Computed properties of InBSeF4 (F-43m)

The formula and the starting structure were drawn at random, so another structure may well be more stable.

PBE: plane-wave DFT (VASP), gave the structure
SevenNet-l3i5: machine-learned potential, relaxed for itself
r2SCAN: meta-GGA DFT (our DFT code), relaxed for itself
PBEsol: plane-wave DFT (Quantum ESPRESSO), relaxed for itself

Computing times, on virtual CPUs of a shared Intel Xeon (Granite Rapids) server
Method | k-points | One run
PBE (VASP) | 9×9×9 | not given
PBEsol (Quantum ESPRESSO) | 9×9×9 | 2.3 min on 1 CPU
r2SCAN (our DFT code) | 9×9×9 | not given
SevenNet-l3i5 | n/a | under 1 s on 1 CPU
One run is the wall time to compute the 7-atom cell from scratch, at fixed geometry with those k-points, plus any analysis of its bands, orbitals and charges, which differs between methods.

A machine-learned potential finds that this structure, once disturbed, distorts and gains at least 250 meV per atom. The density of states is a broadened average over interpolated bands, and can be 20% or more from the value at the Fermi level itself. The orbitals' densities at the program's own Fermi level add up to more than the PBE density of states. Two such values in three are over 10% too low, and some by half. A review of the runs doubts the density of states, as the average over energy may be centred away from the program's own Fermi level.

data_InBSeF4
_symmetry_space_group_name_H-M 'F-43m'
_symmetry_Int_Tables_number 216
_cell_length_a 7.401
_cell_length_b 7.401
_cell_length_c 7.401
_cell_angle_alpha 90
_cell_angle_beta 90
_cell_angle_gamma 90
loop_
_atom_site_label
_atom_site_fract_x
_atom_site_fract_y
_atom_site_fract_z
B1 0.25 0.25 0.75
F1 0.1394 0.1394 0.8606
Se1 0 0 0.5
In1 0.25 0.25 0.25

Property | Method and value
Formation energy (eV/atom) | PBE gives −1.888, SevenNet-l3i5 gives −1.940, r2SCAN gives −2.092
Volume per atom (Å³) | PBE gives 14.48, SevenNet-l3i5 gives 15.09, r2SCAN gives 13.47, PBEsol gives 13.36
Density of states at E_F (states/eV per atom) | PBE gives 0.11, r2SCAN gives 0.06, PBEsol gives 0.08
Highest phonon at Γ (cm⁻¹) | SevenNet-l3i5 gives 984, r2SCAN gives 1035

It has no band gap in PBE, and the states at the Fermi level are mainly Se p and F p.

At 0 K, r2SCAN finds it unstable, with imaginary vibration at the zone centre (down to 63i cm⁻¹).